Relaxed surfaces of FeRuAl4 (F222)

Miller indices refer to the conventional cell with roughly a = 7.8 Å, b = 4.6 Å, c = 8.6 Å. A slab's termination, or an adsorbate's site, needn't be the most stable one. Unless it was free, the lattice is the bulk crystal's, which may come from another functional.

A (001) slab (16 Al, 4 Fe and 4 Ru atoms, net moment 1.4 μB), relaxed in r2SCAN with the first 12 atoms held:
24
Lattice="4.5844 0 0 -2.2057 4.0189 0 0 0 29.6459" pbc="T T F"
Fe 0 0 11.56
Al 2.355 1.319 11.56
Al 0.023 2.7 11.56
Ru 2.292 0 13.735
Al 0.067 1.317 13.735
Al 2.311 2.702 13.735
Al 3.418 0.69 15.911
Fe 1.189 2.009 15.911
Al -1.04 3.329 15.911
Al 1.122 0.693 18.086
Ru -1.103 2.009 18.086
Al 1.257 3.326 18.086
Al 3.444 0.694 7.08
Al -1.065 3.325 7.08
Fe 1.189 2.009 7.288
Al 1.123 0.658 9.397
Ru -1.103 2.009 9.369
Al 1.256 3.36 9.397
Fe 0 0 20.242
Al 2.351 1.329 20.282
Al 0.028 2.69 20.282
Ru 2.292 0 22.355
Al 0.034 1.301 22.527
Al 2.344 2.718 22.527

A (111) slab (24 Al, 6 Fe and 6 Ru atoms), relaxed in r2SCAN with the first 16 atoms held:
36
Lattice="4.5844 0 0 2.2057 9.5839 0 0 0 25.0222" pbc="T T F"
Al 2.528 3.975 10.515
Al 5.923 8.767 10.515
Al 2.484 1.42 10.858
Al 5.879 6.212 10.858
Al 4.781 3.396 11.768
Al 3.591 8.188 11.768
Ru 0.259 0.868 12.054
Ru 3.655 5.66 12.054
Fe 2.552 2.843 12.966
Fe 5.947 7.635 12.966
Al 2.619 0.316 13.249
Al 1.43 5.108 13.249
Al 4.907 2.29 14.164
Al 3.718 7.081 14.164
Al 3.674 4.527 14.507
Al 2.484 9.319 14.507
Al 4.806 2.877 7.311
Al 3.616 7.669 7.311
Al 3.436 0.269 8.008
Al 2.247 5.061 8.008
Ru 2.524 2.606 8.402
Ru 5.919 7.398 8.402
Fe 4.757 4.504 9.373
Fe 3.568 9.296 9.373
Al 4.811 1.929 9.632
Al 3.621 6.721 9.632
Al 2.593 1.8 15.394
Al 5.988 6.592 15.394
Ru 1.415 4.012 15.666
Ru 4.81 8.804 15.666
Fe 0.304 1.245 16.616
Fe 3.7 6.037 16.616
Al 3.806 3.526 17.03
Al 2.616 8.318 17.03
Al 2.714 0.634 17.705
Al 1.525 5.426 17.705

A (311) slab (40 Al, 10 Fe and 10 Ru atoms), relaxed in r2SCAN with the first 22 atoms held:
60
Lattice="8.0397 0 0 3.9705 8.9973 0 0 0 23.9098" pbc="T T F"
Ru 8.188 0.352 10.014
Ru 6.153 4.851 10.014
Al 5.486 0.342 10.052
Al 3.451 4.841 10.052
Al 8.902 2.173 11.642
Al 6.867 6.671 11.642
Al 3.503 2.155 11.709
Fe 6.202 2.164 11.676
Fe 4.168 6.662 11.676
Al 9.508 6.654 11.709
Ru 2.183 4.267 12.23
Al 4.884 4.277 12.192
Ru 8.188 8.766 12.23
Al 10.89 8.776 12.192
Al 7.52 4.257 12.268
Al 5.486 8.756 12.268
Fe 2.232 1.58 13.892
Al 4.931 1.589 13.858
Al 7.572 1.571 13.925
Al 2.897 6.088 13.858
Al 5.537 6.07 13.925
Fe 8.237 6.079 13.892
Al 8.722 3.448 7.248
Al 6.688 7.946 7.248
Al 3.366 3.249 7.273
Al 9.371 7.747 7.273
Fe 6.118 3.359 7.365
Fe 4.083 7.858 7.365
Al 6.745 0.962 7.598
Al 4.711 5.46 7.598
Al 1.425 1.031 7.799
Al 7.43 5.53 7.799
Ru 4.154 0.945 7.87
Ru 10.159 5.444 7.87
Al 7.461 2.688 9.506
Fe 2.128 2.751 9.487
Al 4.802 2.758 9.482
Al 5.427 7.187 9.506
Fe 8.133 7.249 9.487
Al 10.807 7.256 9.482
Al 2.836 0.357 9.947
Al 8.841 4.855 9.947
Ru 6.25 3.68 14.447
Al 8.972 3.735 14.439
Ru 4.216 8.179 14.447
Al 6.937 8.233 14.439
Al 3.559 3.659 14.455
Al 9.564 8.157 14.455
Al 0.986 0.961 16.074
Fe 6.236 1.007 16.125
Fe 4.202 5.506 16.125
Al 6.991 5.459 16.074
Al 3.651 0.96 16.364
Al 9.656 5.459 16.364
Ru 2.303 3.079 16.489
Ru 8.308 7.578 16.489
Al 7.728 2.997 16.72
Al 4.979 3.185 16.673
Al 5.694 7.496 16.72
Al 10.984 7.683 16.673

A (011) slab (40 Al, 10 Fe and 10 Ru atoms), relaxed in r2SCAN:
60
Lattice="7.8903 0 0 0 9.8747 0 0 0 22.6496" pbc="T T F"
Al 3.284 1.328 6.996
Al 6.624 3.681 7.041
Al 3.284 6.265 6.996
Al 6.624 8.618 7.041
Al 1.573 3.828 7.096
Al 1.573 8.765 7.096
Al 0.434 1.363 7.151
Al 0.434 6.3 7.151
Ru 5.807 1.233 7.349
Fe 4.083 3.781 7.321
Ru 5.807 6.17 7.349
Fe 4.083 8.718 7.321
Al 7.207 0.184 9.213
Al 2.617 2.669 9.232
Al 7.207 5.122 9.213
Al 2.617 7.607 9.232
Ru 1.933 0.229 9.266
Al 4.489 0.328 9.303
Fe 0.02 2.69 9.281
Al 5.361 2.76 9.274
Ru 1.933 5.166 9.266
Al 4.489 5.265 9.303
Fe 0.02 7.627 9.281
Al 5.361 7.698 9.274
Al 1.38 1.624 11.325
Fe 3.932 1.624 11.325
Al 6.568 1.624 11.325
Al 0.572 4.093 11.325
Al 3.286 4.093 11.325
Ru 5.899 4.093 11.325
Al 1.38 6.562 11.325
Fe 3.932 6.562 11.325
Al 6.568 6.562 11.325
Al 0.572 9.03 11.325
Al 3.286 9.03 11.325
Ru 5.899 9.03 11.325
Al 4.489 2.921 13.347
Al 4.489 7.858 13.347
Al 5.361 0.488 13.376
Fe 0.02 0.559 13.369
Al 2.617 0.579 13.417
Ru 1.933 3.02 13.383
Al 7.207 3.064 13.437
Al 5.361 5.426 13.376
Fe 0.02 5.496 13.369
Al 2.617 5.517 13.417
Ru 1.933 7.957 13.383
Al 7.207 8.002 13.437
Ru 5.807 2.016 15.301
Fe 4.083 4.405 15.328
Ru 5.807 6.954 15.301
Fe 4.083 9.343 15.328
Al 0.434 1.886 15.498
Al 0.434 6.823 15.498
Al 1.573 4.358 15.554
Al 6.624 4.505 15.608
Al 1.573 9.296 15.554
Al 6.624 9.442 15.608
Al 3.284 1.921 15.654
Al 3.284 6.858 15.654
